Relaxed structures: Fm-3m TaC(100) on P42/mnm MoO2(001)

5 cells of TaC(100) on 2 of MoO2(001), with [031] along [110]; the film is strained by −1.4% and −1.4% in the plane and +0.5% along its normal. The learned potential PET-MAD placed the film on the substrate, for up to three pairs of terminations. DFT then relaxed up to 6 Å on each side of the interface, with the rest of the substrate held and the rest of the film rigid, and the same atoms of each slab alone.

The interface (30 C, 18 Mo, 36 O and 30 Ta atoms), relaxed in r2SCAN+rVV10:
114
Lattice="4.912 4.912 0 -4.912 4.912 0 0 0 38.4" pbc="T T F"
O 1.306 1.305 7.043
O -1.305 3.607 7.035
O 3.607 3.607 7.035
O 1.306 6.217 7.043
Mo -0.002 4.91 7.288
Mo 4.91 4.91 7.288
O 1.086 3.823 8.438
O -1.088 5.999 8.443
O 3.824 5.999 8.443
Mo -2.457 7.364 8.396
Mo 2.455 7.364 8.396
O 1.086 8.735 8.438
O -1.377 3.534 9.724
O 3.535 3.535 9.724
Mo 0 4.91 9.732
O -3.534 6.287 9.725
O 1.378 6.287 9.725
Mo 0.001 9.822 9.732
Mo -2.455 7.365 10.959
Mo 2.457 7.365 10.959
O 1.057 3.852 11.137
O -1.061 5.97 11.138
O 3.851 5.97 11.138
O 1.057 8.764 11.137
Mo 0 0 12.546
O 1.382 1.382 12.546
O -1.382 3.53 12.546
O 3.53 3.53 12.546
Mo 0 4.912 12.546
O 1.382 6.294 12.546
O 1.088 3.821 13.836
O -1.084 6.011 13.834
O 3.822 5.998 13.845
O 1.071 8.716 13.844
Mo 2.433 2.442 13.973
Mo -2.43 2.462 13.981
Mo 0.03 4.944 15.102
Mo -0.031 9.769 15.083
O 3.491 3.535 15.241
O -1.353 3.569 15.23
O -3.57 6.248 15.189
O 1.415 6.282 15.256
Mo 2.373 2.421 16.493
Mo -2.428 2.518 16.495
O 3.795 5.914 16.54
O -1.001 5.992 16.47
O 1.01 8.678 16.509
O 0.998 3.893 16.59
O 1.23 1.235 17.673
Mo 4.846 4.845 17.721
O -1.65 3.924 18.016
O 1.597 6.38 18.032
O -1.31 8.15 17.991
Mo -0.031 5.144 18.105
Ta -1.997 4.448 19.966
Ta 1.897 6.455 20.04
Ta -1.094 7.513 20.034
C -0.069 5.481 20.085
C 0.91 8.453 20.061
C -1.038 2.496 20.213
C 2.876 4.533 20.213
C -2.993 6.465 20.212
Ta 0.954 3.452 20.296
Ta -0.058 0.601 20.365
Ta -0.08 5.509 22.28
C -1.04 7.461 22.339
C -0.063 0.579 22.444
Ta -1.068 2.57 22.444
C 0.917 3.525 22.4
C -2.03 4.501 22.361
Ta 2.873 4.52 22.427
C 1.897 6.469 22.378
Ta 0.92 8.413 22.392
Ta -2.958 6.436 22.452
Ta -0.058 0.571 24.616
Ta 0.912 3.53 24.602
Ta -2.035 4.498 24.643
C -0.065 5.488 24.624
Ta 1.896 6.479 24.626
Ta -1.043 7.447 24.605
C 0.915 8.434 24.639
C -1.046 2.537 24.664
C 2.881 4.504 24.66
C -3.015 6.471 24.664
C -0.066 0.576 26.872
Ta -1.049 2.54 26.872
C 0.916 3.523 26.872
C -2.031 4.505 26.872
Ta 2.881 4.505 26.872
Ta -0.066 5.487 26.872
Ta -3.013 6.47 26.872
C 1.899 6.47 26.872
C -1.049 7.452 26.872
Ta 0.916 8.435 26.872
Ta -0.066 0.576 29.05
C -1.048 2.54 29.129
Ta 0.916 3.524 29.05
Ta -2.031 4.506 29.05
C 2.881 4.505 29.129
C -0.066 5.488 29.129
C -3.013 6.47 29.129
Ta 1.899 6.471 29.05
Ta -1.048 7.453 29.05
C 0.917 8.435 29.129
Ta -1.044 2.544 31.195
Ta 2.885 4.509 31.195
Ta -0.062 5.492 31.195
Ta -3.009 6.474 31.195
Ta 0.92 8.439 31.195
C -0.062 0.578 31.431
C 0.92 3.526 31.431
C -2.027 4.508 31.431
C 1.903 6.473 31.431
C -1.044 7.455 31.431

The strained slab of Fm-3m TaC(100) alone (30 C and 30 Ta atoms), relaxed in r2SCAN+rVV10:
60
Lattice="4.912 4.912 0 -4.912 4.912 0 0 0 25.6" pbc="T T F"
C -1.098 2.715 7.165
C 2.832 4.679 7.165
C -0.115 5.662 7.165
C -3.063 6.644 7.165
C 0.867 8.609 7.165
Ta -0.115 0.75 7.356
Ta 0.867 3.697 7.356
Ta -2.08 4.679 7.356
Ta 1.849 6.644 7.356
Ta -1.098 7.627 7.356
C -0.115 0.75 9.423
C 0.867 3.697 9.423
C -2.08 4.68 9.423
C 1.849 6.644 9.423
C -1.098 7.627 9.423
Ta -1.098 2.715 9.504
Ta 2.832 4.679 9.504
Ta -0.115 5.662 9.504
Ta -3.063 6.644 9.504
Ta 0.867 8.609 9.504
Ta -0.115 0.751 11.654
C -1.097 2.716 11.713
Ta 0.867 3.698 11.654
Ta -2.08 4.681 11.654
C 2.832 4.68 11.713
C -0.115 5.663 11.713
C -3.062 6.645 11.713
Ta 1.85 6.645 11.654
Ta -1.098 7.628 11.654
C 0.867 8.61 11.713
C -0.115 0.75 13.917
Ta -1.098 2.715 13.917
C 0.867 3.697 13.917
C -2.08 4.68 13.917
Ta 2.832 4.68 13.917
Ta -0.115 5.662 13.917
Ta -3.062 6.644 13.917
C 1.85 6.644 13.917
C -1.098 7.627 13.917
Ta 0.867 8.609 13.917
Ta -0.115 0.751 16.095
Ta 0.867 3.698 16.095
Ta -2.08 4.681 16.095
Ta 1.85 6.645 16.095
Ta -1.097 7.628 16.095
C -1.097 2.715 16.174
C 2.833 4.68 16.174
C -0.115 5.662 16.174
C -3.062 6.644 16.174
C 0.868 8.609 16.174
Ta -1.093 2.719 18.241
Ta 2.836 4.684 18.241
Ta -0.111 5.666 18.241
Ta -3.058 6.649 18.241
Ta 0.871 8.613 18.241
C -0.111 0.753 18.477
C 0.871 3.7 18.477
C -2.076 4.683 18.477
C 1.854 6.647 18.477
C -1.093 7.63 18.477
